Relaxed crystal structures

TcSi23O48 (C2), relaxed in r2SCAN:
{"group": "C2", "cell": {"a": 17.34, "b": 9.828, "c": 10.853, "beta": 90.49}, "sites": [["Tc", "2a", 0, -0.0337, 0], ["Si", "2a", 0, 0.5047, 0], ["Si", "2b", 0, -0.0083, 0.5], ["Si", "2b", 0, 0.5067, 0.5], ["Si", "4c", 0.2405, 0.246, 0.0061], ["Si", "4c", 0.2481, 0.2505, 0.4969], ["Si", "4c", 0.8505, 0.895, 0.171], ["Si", "4c", 0.8712, 0.3952, 0.1684], ["Si", "4c", 0.1152, 0.1428, 0.1723], ["Si", "4c", 0.1244, 0.651, 0.159], ["Si", "4c", 0.8666, 0.8962, 0.6653], ["Si", "4c", 0.8691, 0.4003, 0.6692], ["Si", "4c", 0.1197, 0.143, 0.6636], ["Si", "4c", 0.1207, 0.6481, 0.6657], ["O", "4c", 0.901, 0.9018, 0.0479], ["O", "4c", 0.9401, 0.4074, 0.0701], ["O", "4c", 0.1736, 0.1467, 0.0569], ["O", "4c", 0.1908, 0.6582, 0.0551], ["O", "4c", 0.9353, 0.8978, 0.565], ["O", "4c", 0.9354, 0.4136, 0.5655], ["O", "4c", 0.182, 0.1562, 0.5548], ["O", "4c", 0.1874, 0.6534, 0.5631], ["O", "4c", 0.0324, 0.0807, 0.1283], ["O", "4c", 0.0442, 0.6034, 0.0962], ["O", "4c", 0.2684, 0.3337, 0.1254], ["O", "4c", 0.2936, 0.8454, 0.0994], ["O", "4c", 0.0404, 0.0856, 0.6047], ["O", "4c", 0.0402, 0.602, 0.6035], ["O", "4c", 0.2877, 0.3426, 0.6032], ["O", "4c", 0.2897, 0.8491, 0.6061], ["O", "4c", 0.8436, 0.0436, 0.2325], ["O", "4c", 0.8539, 0.5418, 0.2283], ["O", "4c", 0.1017, 0.2937, 0.2267], ["O", "4c", 0.109, 0.7982, 0.2207], ["O", "4c", 0.851, 0.0472, 0.7185], ["O", "4c", 0.8519, 0.5453, 0.7332], ["O", "4c", 0.1034, 0.2897, 0.7248], ["O", "4c", 0.1098, 0.7963, 0.7267]]}

TcSi22O44(PO4) (C2), relaxed in r2SCAN:
{"group": "C2", "cell": {"a": 16.917, "b": 9.808, "c": 10.949, "beta": 90.65}, "sites": [["Tc", "2a", 0, -0.0186, 0], ["P", "2a", 0, 0.5121, 0], ["Si", "2b", 0, -0.0093, 0.5], ["Si", "2b", 0, 0.5036, 0.5], ["Si", "4c", 0.2414, 0.2462, 0.0075], ["Si", "4c", 0.2477, 0.2458, 0.5085], ["Si", "4c", 0.8649, 0.8833, 0.1781], ["Si", "4c", 0.8705, 0.4013, 0.1697], ["Si", "4c", 0.1073, 0.1544, 0.1735], ["Si", "4c", 0.1263, 0.6524, 0.1632], ["Si", "4c", 0.8688, 0.8998, 0.6695], ["Si", "4c", 0.8652, 0.4036, 0.6632], ["Si", "4c", 0.1135, 0.143, 0.6755], ["Si", "4c", 0.1252, 0.6447, 0.6535], ["O", "4c", 0.9385, 0.8464, 0.095], ["O", "4c", 0.9415, 0.421, 0.0666], ["O", "4c", 0.1719, 0.1525, 0.0624], ["O", "4c", 0.1931, 0.6518, 0.06], ["O", "4c", 0.9348, 0.8943, 0.564], ["O", "4c", 0.9329, 0.4103, 0.5606], ["O", "4c", 0.18, 0.1566, 0.5715], ["O", "4c", 0.19, 0.6362, 0.5462], ["O", "4c", 0.0195, 0.1176, 0.1317], ["O", "4c", 0.0434, 0.599, 0.0949], ["O", "4c", 0.2819, 0.3368, 0.1136], ["O", "4c", 0.2946, 0.8486, 0.0957], ["O", "4c", 0.0357, 0.087, 0.6066], ["O", "4c", 0.0392, 0.5983, 0.6046], ["O", "4c", 0.2871, 0.3433, 0.6117], ["O", "4c", 0.2866, 0.8432, 0.5994], ["O", "4c", 0.8559, 0.043, 0.2168], ["O", "4c", 0.8521, 0.5465, 0.2312], ["O", "4c", 0.106, 0.3082, 0.2263], ["O", "4c", 0.1072, 0.8013, 0.2158], ["O", "4c", 0.8578, 0.0523, 0.7208], ["O", "4c", 0.8515, 0.5525, 0.725], ["O", "4c", 0.0977, 0.2942, 0.7312], ["O", "4c", 0.1236, 0.8008, 0.6945]]}

PdSi23O48 (C2), relaxed in r2SCAN:
{"group": "C2", "cell": {"a": 17.272, "b": 9.868, "c": 10.778, "beta": 89.97}, "sites": [["Pd", "2a", 0, -0.044, 0], ["Si", "2a", 0, 0.5021, 0], ["Si", "2b", 0, -0.002, 0.5], ["Si", "2b", 0, 0.5103, 0.5], ["Si", "4c", 0.2418, 0.2502, 0.0039], ["Si", "4c", 0.2495, 0.2529, 0.4963], ["Si", "4c", 0.8525, 0.8986, 0.1642], ["Si", "4c", 0.8691, 0.3972, 0.1685], ["Si", "4c", 0.1133, 0.1408, 0.1663], ["Si", "4c", 0.1229, 0.648, 0.1599], ["Si", "4c", 0.8662, 0.8963, 0.6666], ["Si", "4c", 0.87, 0.3963, 0.6698], ["Si", "4c", 0.1208, 0.1445, 0.6634], ["Si", "4c", 0.1165, 0.6537, 0.671], ["O", "4c", 0.8935, 0.916, 0.0301], ["O", "4c", 0.9379, 0.4055, 0.0673], ["O", "4c", 0.1718, 0.1552, 0.0508], ["O", "4c", 0.1893, 0.6593, 0.0543], ["O", "4c", 0.9344, 0.9042, 0.5637], ["O", "4c", 0.9345, 0.4156, 0.5624], ["O", "4c", 0.185, 0.1538, 0.5545], ["O", "4c", 0.1823, 0.6646, 0.5655], ["O", "4c", 0.0276, 0.0836, 0.1257], ["O", "4c", 0.0422, 0.6014, 0.098], ["O", "4c", 0.2696, 0.3342, 0.1257], ["O", "4c", 0.2896, 0.8511, 0.1026], ["O", "4c", 0.0403, 0.0918, 0.6048], ["O", "4c", 0.0367, 0.6055, 0.6071], ["O", "4c", 0.2863, 0.347, 0.604], ["O", "4c", 0.29, 0.847, 0.608], ["O", "4c", 0.8453, 0.0431, 0.2323], ["O", "4c", 0.8551, 0.5447, 0.2276], ["O", "4c", 0.0983, 0.2875, 0.2295], ["O", "4c", 0.1073, 0.7915, 0.2264], ["O", "4c", 0.8506, 0.0426, 0.7283], ["O", "4c", 0.8517, 0.5385, 0.7371], ["O", "4c", 0.1065, 0.2917, 0.724], ["O", "4c", 0.1028, 0.7972, 0.7407]]}

SnSi23O48 (C2), relaxed in r2SCAN:
{"group": "C2", "cell": {"a": 17.24, "b": 9.821, "c": 10.887, "beta": 90.15}, "sites": [["Sn", "2a", 0, -0.0142, 0], ["Si", "2a", 0, 0.5073, 0], ["Si", "2b", 0, -0.0059, 0.5], ["Si", "2b", 0, 0.5056, 0.5], ["Si", "4c", 0.2431, 0.2469, 0.0037], ["Si", "4c", 0.2481, 0.2487, 0.5031], ["Si", "4c", 0.8575, 0.8898, 0.171], ["Si", "4c", 0.8702, 0.3975, 0.1678], ["Si", "4c", 0.1172, 0.151, 0.1757], ["Si", "4c", 0.1224, 0.6531, 0.1625], ["Si", "4c", 0.8668, 0.8994, 0.6667], ["Si", "4c", 0.866, 0.4058, 0.6646], ["Si", "4c", 0.1168, 0.144, 0.6692], ["Si", "4c", 0.1223, 0.6456, 0.661], ["O", "4c", 0.9177, 0.8728, 0.059], ["O", "4c", 0.9373, 0.4107, 0.0659], ["O", "4c", 0.1762, 0.1488, 0.0593], ["O", "4c", 0.1892, 0.6562, 0.0581], ["O", "4c", 0.9346, 0.8999, 0.564], ["O", "4c", 0.9344, 0.4122, 0.5634], ["O", "4c", 0.1823, 0.1543, 0.5639], ["O", "4c", 0.1884, 0.6475, 0.5564], ["O", "4c", 0.0323, 0.1008, 0.1334], ["O", "4c", 0.0422, 0.6015, 0.1018], ["O", "4c", 0.2749, 0.3386, 0.1174], ["O", "4c", 0.292, 0.8445, 0.1021], ["O", "4c", 0.0385, 0.0885, 0.6054], ["O", "4c", 0.0401, 0.6003, 0.6035], ["O", "4c", 0.2876, 0.3419, 0.608], ["O", "4c", 0.2879, 0.8494, 0.6], ["O", "4c", 0.8533, 0.0446, 0.2213], ["O", "4c", 0.8525, 0.5433, 0.2299], ["O", "4c", 0.1083, 0.3036, 0.227], ["O", "4c", 0.1073, 0.8037, 0.2187], ["O", "4c", 0.8505, 0.0516, 0.717], ["O", "4c", 0.8513, 0.5537, 0.7258], ["O", "4c", 0.1014, 0.2927, 0.727], ["O", "4c", 0.1137, 0.7972, 0.7153]]}

TcSi22O44(SO4) (C2), relaxed in r2SCAN:
{"group": "C2", "cell": {"a": 17.058, "b": 9.848, "c": 10.983, "beta": 88.6}, "sites": [["Tc", "2a", 0, -0.0031, 0], ["S", "2a", 0, 0.5422, 0], ["Si", "2b", 0, 0.0099, 0.5], ["Si", "2b", 0, 0.5072, 0.5], ["Si", "4c", 0.251, 0.2557, -0.003], ["Si", "4c", 0.2481, 0.2457, 0.5178], ["Si", "4c", 0.8673, 0.8867, 0.1699], ["Si", "4c", 0.8728, 0.4064, 0.1622], ["Si", "4c", 0.123, 0.1533, 0.1677], ["Si", "4c", 0.1197, 0.6368, 0.1831], ["Si", "4c", 0.8716, 0.892, 0.6679], ["Si", "4c", 0.8594, 0.4019, 0.6565], ["Si", "4c", 0.1082, 0.1496, 0.6816], ["Si", "4c", 0.1239, 0.6452, 0.6555], ["O", "4c", 0.9388, 0.8568, 0.0723], ["O", "4c", 0.9369, 0.4371, 0.0498], ["O", "4c", 0.1904, 0.151, 0.0613], ["O", "4c", 0.1807, 0.6692, 0.0709], ["O", "4c", 0.9301, 0.9147, 0.5519], ["O", "4c", 0.9349, 0.4118, 0.5652], ["O", "4c", 0.1785, 0.1583, 0.5811], ["O", "4c", 0.191, 0.6422, 0.5491], ["O", "4c", 0.0391, 0.1341, 0.1039], ["O", "4c", 0.046, 0.5448, 0.1456], ["O", "4c", 0.2868, 0.3514, 0.1025], ["O", "4c", 0.2951, 0.8504, 0.0987], ["O", "4c", 0.0304, 0.1024, 0.6117], ["O", "4c", 0.0413, 0.603, 0.5992], ["O", "4c", 0.2889, 0.3363, 0.6208], ["O", "4c", 0.2854, 0.848, 0.5826], ["O", "4c", 0.8688, 0.0443, 0.2114], ["O", "4c", 0.8531, 0.5443, 0.2345], ["O", "4c", 0.1219, 0.2956, 0.2373], ["O", "4c", 0.0919, 0.7815, 0.2408], ["O", "4c", 0.8576, 0.0328, 0.7385], ["O", "4c", 0.8362, 0.5486, 0.7134], ["O", "4c", 0.0926, 0.2957, 0.7456], ["O", "4c", 0.1189, 0.7965, 0.7105]]}

TcSi23O47F (P1), relaxed in r2SCAN:
{"group": "P1", "cell": {"a": 9.87, "b": 9.781, "c": 10.88, "alpha": 88.78, "beta": 91.35, "gamma": 119.18}, "sites": [["Tc", "1a", 0.0646, 0.0213, 1.0109], ["F", "1a", 0.8306, 0.7915, 0.0644], ["Si", "1a", 0.0061, 0.5146, 0.0042], ["Si", "1a", 0.0034, 0.9919, 0.5003], ["Si", "1a", -0.003, 0.5032, 0.5022], ["Si", "1a", 0.4823, 0.4847, 0.0028], ["Si", "1a", 0.5213, 0.0066, 0.9934], ["Si", "1a", 0.4966, 0.5077, 0.5037], ["Si", "1a", 0.5041, -0.0059, 0.4937], ["Si", "1a", 0.7064, 0.7468, 0.1719], ["Si", "1a", 0.2868, 0.0252, 0.8161], ["Si", "1a", 0.742, 0.2731, 0.169], ["Si", "1a", 0.2553, 0.5255, 0.8321], ["Si", "1a", 0.227, 0.2828, 0.1831], ["Si", "1a", 0.781, 0.032, 0.8365], ["Si", "1a", 0.246, 0.7921, 0.16], ["Si", "1a", 0.7463, 0.515, 0.8386], ["Si", "1a", 0.7409, 0.768, 0.6691], ["Si", "1a", 0.2671, 0.0429, 0.3315], ["Si", "1a", 0.7331, 0.2618, 0.6696], ["Si", "1a", 0.2663, 0.5546, 0.3379], ["Si", "1a", 0.2319, 0.2641, 0.6703], ["Si", "1a", 0.7646, 0.0249, 0.3292], ["Si", "1a", 0.247, 0.768, 0.652], ["Si", "1a", 0.7467, 0.5183, 0.3392], ["O", "1a", 0.1529, 0.923, 0.912], ["O", "1a", 0.8894, 0.363, 0.0819], ["O", "1a", 0.1339, 0.4821, 0.942], ["O", "1a", 0.346, 0.3277, 0.0667], ["O", "1a", 0.6512, 0.9663, 0.9445], ["O", "1a", 0.3866, 0.8553, 0.064], ["O", "1a", 0.6177, 0.4573, 0.947], ["O", "1a", 0.8791, 0.8337, 0.5695], ["O", "1a", 0.1309, 0.962, 0.4318], ["O", "1a", 0.8711, 0.3463, 0.5706], ["O", "1a", 0.131, 0.4799, 0.4395], ["O", "1a", 0.3647, 0.3525, 0.5691], ["O", "1a", 0.6318, 0.9619, 0.4314], ["O", "1a", 0.3781, 0.8248, 0.5479], ["O", "1a", 0.6171, 0.4611, 0.444], ["O", "1a", 0.0566, 0.1499, 0.1431], ["O", "1a", 0.947, 0.0639, 0.8879], ["O", "1a", 0.0875, 0.6623, 0.0963], ["O", "1a", 0.9095, 0.5463, 0.8974], ["O", "1a", 0.5485, 0.6169, 0.11], ["O", "1a", 0.4523, 0.0597, 0.8765], ["O", "1a", 0.5947, 0.1473, 0.0914], ["O", "1a", 0.4155, 0.5459, 0.8908], ["O", "1a", 0.0817, 0.1293, 0.6007], ["O", "1a", 0.9201, 0.0434, 0.3939], ["O", "1a", 0.0782, 0.6439, 0.5994], ["O", "1a", 0.9115, 0.5513, 0.3954], ["O", "1a", 0.5814, 0.6442, 0.6031], ["O", "1a", 0.4242, 0.0549, 0.3897], ["O", "1a", 0.5825, 0.126, 0.5992], ["O", "1a", 0.4259, 0.5751, 0.3979], ["O", "1a", 0.7048, 0.9007, 0.2161], ["O", "1a", 0.2946, 0.1906, 0.778], ["O", "1a", 0.6934, 0.3925, 0.2299], ["O", "1a", 0.2908, 0.6894, 0.7674], ["O", "1a", 0.2205, 0.4358, 0.2248], ["O", "1a", 0.7932, 0.1921, 0.7805], ["O", "1a", 0.2181, 0.9367, 0.2047], ["O", "1a", 0.7767, 0.6803, 0.7816], ["O", "1a", 0.7201, 0.9079, 0.7243], ["O", "1a", 0.2952, 0.2153, 0.2928], ["O", "1a", 0.6911, 0.3869, 0.7297], ["O", "1a", 0.2868, 0.7185, 0.2814], ["O", "1a", 0.1892, 0.3877, 0.7311], ["O", "1a", 0.7908, 0.1909, 0.2781], ["O", "1a", 0.2471, 0.9253, 0.6916], ["O", "1a", 0.7695, 0.6823, 0.2827]]}

TcSi23O48 (C2), relaxed in PBE0:
{"group": "C2", "cell": {"a": 17.576, "b": 9.973, "c": 10.947, "beta": 90.15}, "sites": [["Tc", "2a", 0, -0.0255, 0], ["Si", "2a", 0, 0.51, 0], ["Si", "2b", 0, -0.0073, 0.5], ["Si", "2b", 0, 0.5102, 0.5], ["Si", "4c", 0.24, 0.2478, 0.0063], ["Si", "4c", 0.2468, 0.2555, 0.4966], ["Si", "4c", 0.8531, 0.8882, 0.1688], ["Si", "4c", 0.8743, 0.3887, 0.1684], ["Si", "4c", 0.1184, 0.1387, 0.174], ["Si", "4c", 0.1255, 0.6492, 0.1591], ["Si", "4c", 0.8682, 0.8923, 0.6642], ["Si", "4c", 0.8714, 0.3987, 0.6698], ["Si", "4c", 0.1207, 0.1365, 0.6639], ["Si", "4c", 0.1233, 0.6423, 0.6663], ["O", "4c", 0.9036, 0.9085, 0.0483], ["O", "4c", 0.9447, 0.4141, 0.0775], ["O", "4c", 0.178, 0.1458, 0.0624], ["O", "4c", 0.1937, 0.6641, 0.0615], ["O", "4c", 0.9382, 0.8997, 0.5688], ["O", "4c", 0.941, 0.4176, 0.5749], ["O", "4c", 0.1843, 0.162, 0.561], ["O", "4c", 0.1931, 0.6612, 0.5729], ["O", "4c", 0.0372, 0.0826, 0.1247], ["O", "4c", 0.0485, 0.6068, 0.0888], ["O", "4c", 0.2717, 0.3341, 0.1209], ["O", "4c", 0.2999, 0.8454, 0.0919], ["O", "4c", 0.0434, 0.0851, 0.5993], ["O", "4c", 0.0465, 0.6041, 0.594], ["O", "4c", 0.2917, 0.343, 0.5973], ["O", "4c", 0.2952, 0.8554, 0.5976], ["O", "4c", 0.8453, 0.0273, 0.2421], ["O", "4c", 0.8541, 0.5248, 0.2397], ["O", "4c", 0.1051, 0.2853, 0.2321], ["O", "4c", 0.1095, 0.79, 0.2269], ["O", "4c", 0.8513, 0.0385, 0.7209], ["O", "4c", 0.8537, 0.5375, 0.7398], ["O", "4c", 0.1023, 0.2735, 0.7357], ["O", "4c", 0.1084, 0.7795, 0.7402]]}

OsSi22O44(PO4) (C2), relaxed in r2SCAN:
{"group": "C2", "cell": {"a": 17.413, "b": 9.833, "c": 11.077, "beta": 89.56}, "sites": [["Os", "2a", 0, 0.0342, 0], ["P", "2a", 0, 0.5109, 0], ["Si", "2b", 0, -0.0074, 0.5], ["Si", "2b", 0, 0.5508, 0.5], ["Si", "4c", 0.2364, 0.268, 0.0151], ["Si", "4c", 0.2431, 0.27, 0.4837], ["Si", "4c", 0.8555, 0.9229, 0.1716], ["Si", "4c", 0.8807, 0.3908, 0.1725], ["Si", "4c", 0.125, 0.128, 0.1981], ["Si", "4c", 0.1304, 0.648, 0.1509], ["Si", "4c", 0.8675, 0.8771, 0.6623], ["Si", "4c", 0.873, 0.4086, 0.6626], ["Si", "4c", 0.1224, 0.1389, 0.6471], ["Si", "4c", 0.1223, 0.6675, 0.6814], ["O", "4c", 0.9027, 1.0134, 0.0793], ["O", "4c", 0.9628, 0.4172, 0.0944], ["O", "4c", 0.1848, 0.1638, 0.0904], ["O", "4c", 0.2015, 0.6834, 0.0649], ["O", "4c", 0.9366, 0.8984, 0.5665], ["O", "4c", 0.9476, 0.4562, 0.5863], ["O", "4c", 0.1744, 0.1734, 0.5302], ["O", "4c", 0.2033, 0.6971, 0.6158], ["O", "4c", 0.0478, 0.0572, 0.1554], ["O", "4c", 0.0586, 0.6048, 0.0587], ["O", "4c", 0.2781, 0.3681, 0.1079], ["O", "4c", 0.3161, 0.858, 0.0753], ["O", "4c", 0.0403, 0.0872, 0.6], ["O", "4c", 0.0544, 0.643, 0.5849], ["O", "4c", 0.2951, 0.3064, 0.5981], ["O", "4c", 0.2989, 0.9011, 0.5754], ["O", "4c", 0.831, 0.0224, 0.2824], ["O", "4c", 0.865, 0.5324, 0.238], ["O", "4c", 0.1086, 0.2651, 0.2757], ["O", "4c", 0.1035, 0.7743, 0.2317], ["O", "4c", 0.834, 0.0173, 0.7149], ["O", "4c", 0.8544, 0.5174, 0.7681], ["O", "4c", 0.1069, 0.2719, 0.7317], ["O", "4c", 0.0997, 0.7919, 0.7705]]}

TcSi24O47 (P1), relaxed in r2SCAN:
{"group": "P1", "cell": {"a": 9.92, "b": 9.887, "c": 10.852, "alpha": 90, "beta": 89.75, "gamma": 119.62}, "sites": [["Tc", "1a", 0.98, 0.1667, 0.1543], ["Si", "1a", -0.004, 0.0002, 0.0062], ["Si", "1a", 0.5023, 0.003, -0.0059], ["Si", "1a", 0.0079, 0.5088, 0.006], ["Si", "1a", 0.5008, 0.4956, -0.0024], ["Si", "1a", -0.0042, 0.003, 0.4993], ["Si", "1a", 0.4955, 0.001, 0.5047], ["Si", "1a", 0.0026, 0.499, 0.4971], ["Si", "1a", 0.4997, 0.5011, 0.5056], ["Si", "1a", 0.2425, 0.2693, 0.1641], ["Si", "1a", 0.7279, 0.2674, 0.1653], ["Si", "1a", 0.2448, 0.7763, 0.1697], ["Si", "1a", 0.735, 0.757, 0.1623], ["Si", "1a", 0.2312, 0.262, 0.6672], ["Si", "1a", 0.7444, 0.2659, 0.6655], ["Si", "1a", 0.2293, 0.7616, 0.6715], ["Si", "1a", 0.7388, 0.7639, 0.668], ["Si", "1a", 0.2691, 0.041, 0.3325], ["Si", "1a", 0.7485, 0.0156, 0.3337], ["Si", "1a", 0.2789, 0.5451, 0.3344], ["Si", "1a", 0.7614, 0.5288, 0.3367], ["Si", "1a", 0.257, 0.0239, 0.8368], ["Si", "1a", 0.767, 0.0252, 0.8297], ["Si", "1a", 0.2639, 0.5268, 0.8362], ["Si", "1a", 0.7718, 0.5325, 0.833], ["O", "1a", 0.3737, 0.3316, 0.0542], ["O", "1a", 0.8791, 0.3483, 0.0741], ["O", "1a", 0.3769, 0.8467, 0.0635], ["O", "1a", 0.8636, 0.8227, 0.0538], ["O", "1a", 0.3634, 0.3397, 0.5613], ["O", "1a", 0.8744, 0.3363, 0.5575], ["O", "1a", 0.3647, 0.8451, 0.5696], ["O", "1a", 0.8676, 0.8398, 0.5591], ["O", "1a", 0.1333, 0.4725, 0.4301], ["O", "1a", 0.6294, 0.4704, 0.4419], ["O", "1a", 0.1288, 0.9822, 0.4318], ["O", "1a", 0.616, 0.9594, 0.4368], ["O", "1a", 0.1341, 0.4726, 0.944], ["O", "1a", 0.6349, 0.4716, 0.9342], ["O", "1a", 0.1383, 0.978, 0.9512], ["O", "1a", 0.6383, 0.976, 0.9385], ["O", "1a", 0.5768, 0.1443, 0.0932], ["O", "1a", 0.0857, 0.6412, 0.1102], ["O", "1a", 0.5736, 0.6242, 0.1061], ["O", "1a", 0.0708, 0.135, 0.6043], ["O", "1a", 0.5832, 0.1361, 0.6058], ["O", "1a", 0.076, 0.629, 0.6041], ["O", "1a", 0.5784, 0.6255, 0.6151], ["O", "1a", 0.4218, 0.0611, 0.4012], ["O", "1a", 0.9107, 0.0569, 0.3984], ["O", "1a", 0.4327, 0.5745, 0.4065], ["O", "1a", 0.9214, 0.5539, 0.3946], ["O", "1a", 0.4221, 0.0495, 0.8858], ["O", "1a", 0.925, 0.0403, 0.8819], ["O", "1a", 0.4253, 0.5563, 0.8943], ["O", "1a", 0.9278, 0.559, 0.9006], ["O", "1a", 0.2472, 0.4292, 0.2209], ["O", "1a", 0.7012, 0.397, 0.2301], ["O", "1a", 0.2151, 0.9099, 0.226], ["O", "1a", 0.7032, 0.8898, 0.2239], ["O", "1a", 0.2042, 0.3941, 0.7311], ["O", "1a", 0.7226, 0.4029, 0.7259], ["O", "1a", 0.1901, 0.8857, 0.735], ["O", "1a", 0.7016, 0.8932, 0.7237], ["O", "1a", 0.3154, 0.2066, 0.2721], ["O", "1a", 0.7765, 0.1778, 0.268], ["O", "1a", 0.3023, 0.7078, 0.2805], ["O", "1a", 0.7914, 0.6891, 0.2745], ["O", "1a", 0.2864, 0.1819, 0.7697], ["O", "1a", 0.7991, 0.1889, 0.7713], ["O", "1a", 0.2882, 0.6862, 0.7756], ["O", "1a", 0.8033, 0.6946, 0.7727]]}

AlTcSi23O47 (P1), relaxed in r2SCAN:
{"group": "P1", "cell": {"a": 9.996, "b": 9.918, "c": 10.857, "alpha": 90.03, "beta": 89.94, "gamma": 119.95}, "sites": [["Tc", "1a", 0.9945, 0.2056, 0.1031], ["Al", "1a", 1.0066, -0.0156, -0.0011], ["Si", "1a", 0.5042, 0.0044, 0.9935], ["Si", "1a", 0.0009, 0.5141, 0.0002], ["Si", "1a", 0.5011, 0.4943, 1.0012], ["Si", "1a", 0.9928, 0, 0.4973], ["Si", "1a", 0.5017, 0.0032, 0.5028], ["Si", "1a", 0.0047, 0.4985, 0.4958], ["Si", "1a", 0.4963, 0.5035, 0.5084], ["Si", "1a", 0.2468, 0.2669, 0.1647], ["Si", "1a", 0.7251, 0.2672, 0.1646], ["Si", "1a", 0.2443, 0.7748, 0.1657], ["Si", "1a", 0.7351, 0.7544, 0.1663], ["Si", "1a", 0.2301, 0.2584, 0.6681], ["Si", "1a", 0.7447, 0.2702, 0.666], ["Si", "1a", 0.2446, 0.762, 0.6661], ["Si", "1a", 0.7345, 0.769, 0.6683], ["Si", "1a", 0.2595, 0.0288, 0.3364], ["Si", "1a", 0.7598, 0.0237, 0.3278], ["Si", "1a", 0.2796, 0.5446, 0.3324], ["Si", "1a", 0.7559, 0.5251, 0.3433], ["Si", "1a", 0.2725, 0.025, 0.829], ["Si", "1a", 0.7696, 0.0327, 0.8343], ["Si", "1a", 0.2569, 0.5197, 0.838], ["Si", "1a", 0.7701, 0.5389, 0.8294], ["O", "1a", 0.385, 0.3277, 0.0621], ["O", "1a", 0.8638, 0.3526, 0.0624], ["O", "1a", 0.3722, 0.8467, 0.0575], ["O", "1a", 0.865, 0.814, 0.0638], ["O", "1a", 0.3586, 0.342, 0.5614], ["O", "1a", 0.8795, 0.3388, 0.5621], ["O", "1a", 0.3855, 0.84, 0.5683], ["O", "1a", 0.856, 0.8409, 0.5555], ["O", "1a", 0.129, 0.4701, 0.4219], ["O", "1a", 0.6236, 0.4687, 0.4474], ["O", "1a", 0.1188, 0.966, 0.434], ["O", "1a", 0.6286, 0.9789, 0.4294], ["O", "1a", 0.1202, 0.4656, 0.9416], ["O", "1a", 0.6343, 0.4771, 0.9306], ["O", "1a", 0.1542, 0.964, 0.9403], ["O", "1a", 0.6429, 0.9794, 0.9451], ["O", "1a", 0.5705, 0.1398, 0.0987], ["O", "1a", 0.0836, 0.6387, 0.1083], ["O", "1a", 0.5722, 0.6235, 0.1088], ["O", "1a", 0.0714, 0.129, 0.6044], ["O", "1a", 0.5856, 0.1412, 0.6026], ["O", "1a", 0.0902, 0.6328, 0.5979], ["O", "1a", 0.573, 0.6277, 0.6191], ["O", "1a", 0.4125, 0.0526, 0.4052], ["O", "1a", 0.9199, 0.0618, 0.3928], ["O", "1a", 0.4309, 0.5777, 0.4093], ["O", "1a", 0.9159, 0.5517, 0.4002], ["O", "1a", 0.4399, 0.0578, 0.8785], ["O", "1a", 0.9287, 0.0595, 0.89], ["O", "1a", 0.4117, 0.545, 0.9036], ["O", "1a", 0.9287, 0.5705, 0.8949], ["O", "1a", 0.2552, 0.4273, 0.2215], ["O", "1a", 0.6976, 0.39, 0.2385], ["O", "1a", 0.2124, 0.9041, 0.2259], ["O", "1a", 0.7083, 0.8913, 0.2241], ["O", "1a", 0.1985, 0.3859, 0.7344], ["O", "1a", 0.7234, 0.4094, 0.7223], ["O", "1a", 0.2148, 0.8954, 0.7201], ["O", "1a", 0.7038, 0.8999, 0.7279], ["O", "1a", 0.2953, 0.1929, 0.2788], ["O", "1a", 0.7941, 0.1828, 0.2536], ["O", "1a", 0.3035, 0.7052, 0.274], ["O", "1a", 0.7827, 0.6832, 0.2819], ["O", "1a", 0.2931, 0.1834, 0.7678], ["O", "1a", 0.7928, 0.1933, 0.7757], ["O", "1a", 0.2883, 0.6808, 0.7764], ["O", "1a", 0.8028, 0.7017, 0.7709]]}
